Relaxed crystal structures

K2TiS3 (C2/c), relaxed in r2SCAN+rVV10:
{"group": "C2/c", "cell": {"a": 11.558, "b": 8.31, "c": 6.493, "beta": 93.23}, "sites": [["K", "8f", 0.1576, 0.1659, 0.2231], ["Ti", "4e", 0, 0.5849, 0.25], ["S", "4e", 0, 0.8505, 0.25], ["S", "8f", 0.1397, 0.4859, 0.4999]]}

K2SiS3 (C2/m), relaxed in r2SCAN+rVV10:
{"group": "C2/m", "cell": {"a": 12.829, "b": 6.612, "c": 9.178, "beta": 125.22}, "sites": [["K", "4i", 0.1899, 0, 0.8117], ["K", "4i", 0.5824, 0, 0.3657], ["Si", "4i", 0.1192, 0, 0.1832], ["S", "4i", 0.2961, 0, 0.2238], ["S", "4i", 0.1155, 0, 0.4058], ["S", "4g", 0, 0.245, 0]]}

Li2SiS3 (Cmc21), relaxed in r2SCAN+rVV10:
{"group": "Cmc2_1", "cell": {"a": 11.563, "b": 6.724, "c": 5.951}, "sites": [["Li", "8b", 0.1654, 0.3461, 0], ["Si", "4a", 0, 0.1642, 0.4894], ["S", "8b", 0.1521, 0.307, 0.4007], ["S", "4a", 0, 0.1411, 0.8621]]}

CaMg2S3 (P-3m1), relaxed in r2SCAN+rVV10:
{"group": "P-3m1", "cell": {"a": 3.784, "c": 9.279}, "sites": [["Ca", "1a", 0, 0, 0], ["Mg", "2d", "1/3", "2/3", 0.6592], ["S", "2d", "1/3", "2/3", 0.185], ["S", "1b", 0, 0, 0.5]]}

Na2ZrS3 (C2/m), relaxed in r2SCAN+rVV10:
{"group": "C2/m", "cell": {"a": 6.633, "b": 11.494, "c": 6.886, "beta": 108.93}, "sites": [["Zr", "4g", 0, 0.1682, 0], ["Na", "2b", 0, 0.5, 0], ["Na", "2c", 0, 0, 0.5], ["Na", "4h", 0, 0.6579, 0.5], ["S", "4i", 0.2157, 0, 0.2234], ["S", "8j", 0.2556, 0.32, 0.2244]]}

Zn2BeS3 (Imm2), relaxed in r2SCAN+rVV10:
{"group": "Imm2", "cell": {"a": 3.662, "b": 11.003, "c": 5.224}, "sites": [["Be", "2a", 0, 0, 0.02], ["Zn", "4d", 0, 0.3368, 0.0213], ["S", "2b", 0, 0.5, 0.74], ["S", "4d", 0, 0.1565, 0.7902]]}

Cd2ZnS3 (Cmc21), relaxed in r2SCAN+rVV10:
{"group": "Cmc2_1", "cell": {"a": 12.078, "b": 6.976, "c": 6.54}, "sites": [["Cd", "8b", 0.163, 0.3295, 0], ["Zn", "4a", 0, 0.1603, 0.4999], ["S", "8b", 0.1567, 0.3232, 0.3878], ["S", "4a", 0, 0.1453, 0.8569]]}
